Relaxed surfaces of CaB2C16 (C2/m)

Miller indices refer to the conventional cell with roughly a = 13.1 Å, b = 7.5 Å, c = 6.3 Å, beta = 136.3°. A slab's termination, or an adsorbate's site, needn't be the most stable one. Unless it was free, the lattice is the bulk crystal's, which may come from another functional.

A (001) slab (6 B, 48 C and 3 Ca atoms), relaxed in r2SCAN with the first 19 atoms held:
57
Lattice="7.5228 0 0 -3.7614 6.5327 0 0 0 26.208" pbc="T T F"
Ca 0 0.196 11.941
B 0 6.076 14.044
C 3.761 1.045 14.119
C 2.515 1.733 14.145
C 5.008 1.733 14.145
C 0 3.166 14.131
C -1.274 3.882 14.134
C 1.274 3.882 14.134
C -1.283 5.322 14.113
C 1.283 5.322 14.113
C 1.274 0.997 14.178
C 6.249 0.997 14.178
C 0 1.713 14.18
C 2.515 3.146 14.167
C 5.008 3.146 14.167
C 3.761 3.834 14.193
C -2.479 6.089 14.199
C 2.479 6.089 14.199
B 3.761 5.335 14.267
Ca 3.761 2.2 7.58
C 1.282 0.803 9.638
C 6.241 0.803 9.638
B 0 1.557 9.566
C 0 3.06 9.632
C 2.479 1.571 9.736
C 5.044 1.571 9.736
C 2.488 3.013 9.71
C 5.035 3.013 9.71
C -1.246 3.748 9.663
C 1.246 3.748 9.663
C 3.761 3.729 9.712
C -1.247 5.161 9.689
C 1.247 5.161 9.689
C 3.761 5.182 9.661
C 0 5.848 9.714
C -2.489 5.896 9.663
C 2.489 5.896 9.663
B 3.761 0.816 9.812
Ca 0 4.7 16.42
C 1.25 1.149 18.596
C 6.273 1.149 18.596
C 3.761 1.173 18.584
C 0 1.832 18.624
C 2.49 1.886 18.585
C 5.032 1.886 18.585
C 2.476 3.317 18.575
C 5.047 3.317 18.575
C -1.288 4.085 18.637
C 1.288 4.085 18.637
B 3.761 4.068 18.557
C -1.275 5.53 18.616
C 1.275 5.53 18.616
C 3.761 5.576 18.569
C -2.516 6.265 18.581
C 0 6.253 18.618
C 2.516 6.265 18.581
B 0 3.332 18.712

A (001) slab (12 B, 96 C and 6 Ca atoms), relaxed in r2SCAN:
114
Lattice="7.5382 0 0 -0.0307 13.0388 0 0 0 28.3116" pbc="T T F"
Ca 3.674 2.172 7.964
C 5.094 7.214 9.542
B 5.102 5.721 9.563
C 0.065 7.164 9.62
C 2.572 7.187 9.621
C 1.315 7.91 9.629
C 3.836 7.928 9.578
C 6.354 7.865 9.586
C 1.332 9.366 9.634
C 3.82 9.369 9.63
B 6.347 9.353 9.618
C 0.099 10.093 9.646
C 5.043 10.104 9.646
C 3.809 4.991 9.728
C 6.405 4.979 9.687
C 0.085 5.724 9.681
C 2.562 5.725 9.714
C 2.59 10.071 9.655
C 0.031 11.51 9.667
C 2.622 11.498 9.711
C 5.068 11.527 9.721
C 6.325 12.238 9.726
B 1.324 12.254 9.679
C 1.342 0.7 9.848
C 6.371 0.659 9.813
C 6.382 3.559 9.807
C 1.308 5.018 9.781
C 3.841 12.233 9.781
C 3.855 0.635 9.937
C 0.085 1.41 9.858
C 5.113 1.385 9.924
C 0.067 2.852 9.873
C 5.127 2.85 9.92
C 1.286 3.594 9.907
C 2.598 1.353 10.029
C 3.878 3.584 9.968
B 2.581 2.849 10.12
Ca 3.976 6.593 11.862
Ca 0.068 12.775 12.021
B 1.48 3.483 13.97
C 1.468 4.974 13.989
C 0.215 5.687 14.029
C 2.783 2.736 14.076
C 0.188 2.751 14.091
C 5.225 2.77 14.149
C 4.001 3.474 14.084
C 6.483 3.478 14.097
C 3.983 4.918 14.076
C 6.497 4.939 14.054
C 2.73 5.628 14.076
C 5.238 5.664 14.102
C 0.197 7.129 14.104
C 5.254 7.125 14.139
C 6.511 7.835 14.127
C 1.415 7.866 14.149
C 3.942 9.273 14.135
B 5.236 10.01 14.118
C 1.499 0.607 14.214
C 3.98 0.611 14.227
C 0.256 1.334 14.221
C 2.757 1.315 14.162
C 5.199 1.349 14.236
B 2.715 7.114 14.193
C 4.009 7.851 14.176
C 1.44 9.289 14.185
C 6.536 9.258 14.163
C 0.216 9.995 14.208
C 2.697 9.999 14.173
C 2.713 11.46 14.21
C 5.221 11.495 14.236
C 3.968 12.206 14.236
B 6.501 0.602 14.341
C 0.197 11.437 14.282
C 6.483 12.15 14.323
C 1.454 12.185 14.258
Ca 0.344 4.349 16.291
Ca 3.975 10.531 16.449
B 5.4 1.236 18.192
C 4.103 0.501 18.343
C 5.384 2.733 18.283
C 6.696 0.492 18.405
C 0.376 1.233 18.439
C 2.854 1.235 18.391
C 2.869 2.7 18.387
C 4.127 3.45 18.374
C 1.6 0.526 18.505
C 0.358 2.675 18.453
C 1.611 3.426 18.498
C 6.64 3.385 18.464
C 4.109 4.891 18.53
C 6.643 12.106 18.53
C 1.626 4.886 18.586
B 6.627 4.87 18.633
C 0.381 5.614 18.645
C 2.883 5.597 18.59
C 5.329 5.626 18.601
C 0.327 11.4 18.63
C 5.389 11.399 18.598
C 1.546 12.144 18.625
C 4.142 12.133 18.584
C 0.313 7.031 18.666
C 2.908 7.019 18.666
C 5.361 7.053 18.657
B 1.604 7.771 18.694
C 4.131 7.755 18.682
C 6.619 7.757 18.677
C 4.115 9.196 18.734
C 6.636 9.214 18.683
C 1.597 9.259 18.726
C 5.379 9.937 18.691
C 0.348 9.96 18.691
B 2.849 11.403 18.749
C 2.857 9.91 18.77
Ca 4.308 1.913 20.348
